Relaxed point defects in Zn2Ti3O8 (P63mc)

Each is one defect in a periodic cell, named by the atoms that it adds and removes. Nearby atoms may have rearranged, and its site needn't be the most stable one. Unless it was free, the lattice is the bulk crystal's, which may come from another functional.

One interstitial Ga atom (GaO48Ti18Zn12, charge +3), loosely relaxed in r2SCAN:
79
Lattice="-8.8744 -5.1236 0 0 -10.2472 0 -5.9162 0 9.3368" pbc="T T T"
O -4.285 -7.704 0.445
O -7.276 -12.837 0.475
O -5.921 -10.173 0.544
O -8.897 -10.024 0.458
O -2.944 -10.045 0.464
O -7.539 -7.693 0.454
O -1.659 -7.725 0.499
O -5.918 -4.861 0.485
O -4.586 -2.601 0.47
O -1.313 -2.609 0.504
O -8.858 -5.075 0.661
O -2.983 -5.076 0.665
Ti -5.942 -11.919 1.437
Ti -7.428 -9.313 1.399
Ti -4.387 -9.348 1.406
Ti -1.402 -9.323 1.677
Ti -8.927 -6.737 1.654
Ti -2.926 -6.741 1.658
Ti -7.408 -4.28 1.659
Ti -4.427 -4.27 1.661
Ti -1.555 -4.209 1.695
O -8.857 -13.647 2.583
O -10.394 -11.027 2.581
O -7.33 -10.983 2.554
O -4.514 -10.987 2.555
O -8.856 -8.5 2.635
O -5.92 -8.476 2.584
O -2.98 -8.503 2.635
O -10.316 -5.899 2.58
O -7.366 -5.945 2.596
O -4.471 -5.947 2.596
O -2.984 -3.397 2.586
O -5.923 -3.33 2.642
Zn -8.84 -11.865 3.632
Zn -5.922 -10.133 3.624
Zn -3 -1.62 3.633
Ga -5.916 -6.805 3.669
Zn -8.868 -8.464 4.66
Zn -2.965 -8.465 4.659
Zn -5.918 -3.359 4.66
O -5.907 -5.292 5.033
O -10.19 -12.644 5.122
O -4.647 -7.555 5.085
O -10.532 -7.541 5.12
O -7.189 -7.544 5.073
O -7.515 -12.601 5.18
O -8.842 -10.344 5.194
O -11.875 -5.226 5.177
O -8.881 -5.051 5.226
O -4.327 -2.361 5.198
O -11.83 -10.178 5.261
O -5.919 -10.19 5.428
Ti -10.341 -5.852 6.231
Ti -8.867 -3.394 6.219
Ti -10.409 -11.023 6.265
Ti -11.792 -8.518 6.259
Ti -7.463 -5.897 6.258
Ti -4.404 -5.851 6.289
Ti -7.429 -11.018 6.434
Ti -5.882 -8.48 6.443
Ti -4.461 -0.839 6.438
O -11.86 -11.863 7.191
O -13.304 -9.35 7.192
O -10.408 -9.358 7.23
O -8.87 -6.724 7.16
O -10.287 -4.23 7.199
O -7.425 -4.245 7.164
O -13.349 -14.463 7.295
O -8.902 -11.907 7.343
O -7.349 -9.311 7.288
O -11.805 -6.771 7.337
O -5.925 -6.738 7.323
O -5.939 -1.568 7.342
Zn -11.777 -13.624 8.239
Zn -8.886 -8.418 8.233
Zn -5.973 -3.37 8.239
Zn -8.854 -11.942 9.324
Zn -5.963 -6.786 9.32
Zn -11.82 -6.735 9.322

One interstitial Ga atom (GaO48Ti18Zn12, charge +1), loosely relaxed in r2SCAN:
79
Lattice="-8.8744 -5.1236 0 0 -10.2472 0 -5.9162 0 9.3368" pbc="T T T"
Zn -5.95 -6.869 0.006
O -2.891 -10.216 0.447
O -4.303 -7.835 0.442
O -1.42 -2.51 0.426
O -7.28 -12.911 0.487
O -8.928 -10.065 0.462
O -7.612 -7.759 0.525
O -1.644 -7.838 0.522
O -5.951 -4.975 0.496
O -4.606 -2.646 0.481
O -5.996 -10.255 0.633
O -3.021 -5.159 0.602
O -8.91 -5.137 0.658
Ga -3.053 -1.767 1.134
Ti -6.007 -11.947 1.621
Ti -4.53 -9.381 1.59
Ti -2.985 -6.802 1.62
Ti -4.465 -4.367 1.623
Ti -1.523 -4.366 1.564
Ti -7.43 -4.303 1.639
Ti -7.387 -9.438 1.66
Ti -1.453 -9.353 1.772
Ti -8.822 -6.823 1.754
O -2.983 -3.324 2.441
O -4.36 -11.175 2.466
O -10.443 -6.033 2.544
O -8.884 -13.742 2.648
O -10.435 -11.063 2.594
O -7.386 -11.1 2.615
O -5.917 -8.613 2.591
O -4.419 -5.98 2.596
O -8.907 -8.563 2.669
O -2.989 -8.576 2.685
O -7.455 -5.964 2.669
O -5.93 -3.447 2.665
Zn -8.977 -11.976 3.606
Zn -5.901 -6.864 3.661
Zn -2.991 -1.679 3.846
Zn -5.873 -3.455 4.647
Zn -11.815 -13.643 4.698
Zn -8.899 -8.479 4.658
O -8.897 -10.377 5.083
O -7.52 -2.505 5.082
O -10.18 -12.704 5.188
O -5.843 -10.22 5.244
O -10.508 -7.573 5.203
O -7.241 -7.608 5.177
O -4.578 -7.602 5.188
O -11.829 -5.264 5.24
O -5.894 -5.316 5.166
O -4.303 -2.469 5.218
O -11.814 -10.242 5.326
O -8.881 -5.107 5.326
Ti -7.379 -11.081 5.905
Ti -11.823 -8.598 6.331
Ti -5.906 -8.553 6.332
Ti -7.437 -5.938 6.276
Ti -4.394 -5.948 6.298
Ti -10.37 -11.103 6.407
Ti -10.303 -5.933 6.353
Ti -8.868 -3.415 6.403
Ti -4.462 -0.822 6.387
O -7.352 -9.468 7.244
O -7.407 -4.282 7.237
O -13.378 -14.536 7.309
O -11.818 -11.902 7.274
O -8.775 -11.889 7.253
O -13.259 -9.419 7.274
O -10.376 -9.406 7.266
O -8.854 -6.765 7.267
O -5.921 -6.834 7.348
O -10.286 -4.264 7.3
O -5.968 -1.619 7.262
O -11.842 -6.819 7.375
Zn -11.817 -13.645 8.303
Zn -8.88 -8.503 8.26
Zn -5.897 -3.442 8.268
Zn -7.199 -10.97 8.584
Zn -5.956 -6.848 9.316

One interstitial Ga atom (GaO48Ti18Zn12, charge +2, atomic moments summing to 0.9 μB), loosely relaxed in r2SCAN:
79
Lattice="-8.8744 -5.1236 0 0 -10.2472 0 -5.9162 0 9.3368" pbc="T T T"
O -7.275 -12.838 0.448
O -8.896 -10.029 0.449
O -7.537 -7.695 0.445
O -4.287 -7.703 0.431
O -5.932 -10.168 0.545
O -2.946 -10.045 0.456
O -1.661 -7.719 0.493
O -5.92 -4.864 0.476
O -4.582 -2.602 0.468
O -1.313 -2.614 0.481
O -8.875 -5.067 0.651
O -2.99 -5.075 0.661
Ti -5.942 -11.92 1.443
Ti -7.428 -9.316 1.412
Ti -4.39 -9.344 1.409
Ti -7.404 -4.279 1.649
Ti -1.392 -9.334 1.674
Ti -8.908 -6.736 1.653
Ti -2.918 -6.735 1.653
Ti -4.42 -4.27 1.669
Ti -1.55 -4.203 1.679
O -8.857 -13.645 2.593
O -10.395 -11.027 2.601
O -7.331 -10.99 2.564
O -4.507 -10.987 2.566
O -8.845 -8.513 2.638
O -5.917 -8.474 2.593
O -2.98 -8.506 2.635
O -7.362 -5.951 2.618
O -10.315 -5.899 2.591
O -4.472 -5.95 2.607
O -2.984 -3.397 2.598
O -5.913 -3.328 2.646
Zn -8.849 -11.872 3.617
Zn -5.918 -10.139 3.62
Zn -2.992 -1.623 3.618
Ga -5.918 -6.797 3.661
Zn -8.867 -8.466 4.646
Zn -2.968 -8.463 4.64
Zn -5.919 -3.358 4.65
O -5.907 -5.288 5.043
O -10.194 -12.646 5.129
O -4.649 -7.553 5.085
O -10.528 -7.542 5.123
O -7.189 -7.545 5.08
O -7.514 -12.6 5.183
O -8.843 -10.344 5.199
O -11.873 -5.223 5.178
O -8.883 -5.05 5.229
O -4.327 -2.36 5.199
O -11.832 -10.176 5.261
O -5.921 -10.188 5.424
Ti -10.344 -5.855 6.229
Ti -8.873 -3.392 6.226
Ti -10.412 -11.021 6.266
Ti -11.793 -8.515 6.261
Ti -7.467 -5.894 6.261
Ti -4.406 -5.853 6.288
Ti -7.429 -11.021 6.43
Ti -5.886 -8.48 6.441
Ti -4.462 -0.836 6.439
O -11.861 -11.863 7.189
O -10.41 -9.355 7.231
O -13.307 -9.349 7.189
O -8.871 -6.725 7.161
O -10.291 -4.228 7.201
O -7.426 -4.243 7.165
O -13.348 -14.461 7.289
O -8.905 -11.903 7.341
O -7.353 -9.31 7.286
O -11.809 -6.769 7.336
O -5.929 -6.737 7.319
O -5.938 -1.569 7.336
Zn -8.885 -8.42 8.25
Zn -11.783 -13.621 8.257
Zn -5.972 -3.371 8.254
Zn -5.959 -6.791 9.325
Zn -11.818 -6.736 9.331
Zn -8.85 -1.695 9.333
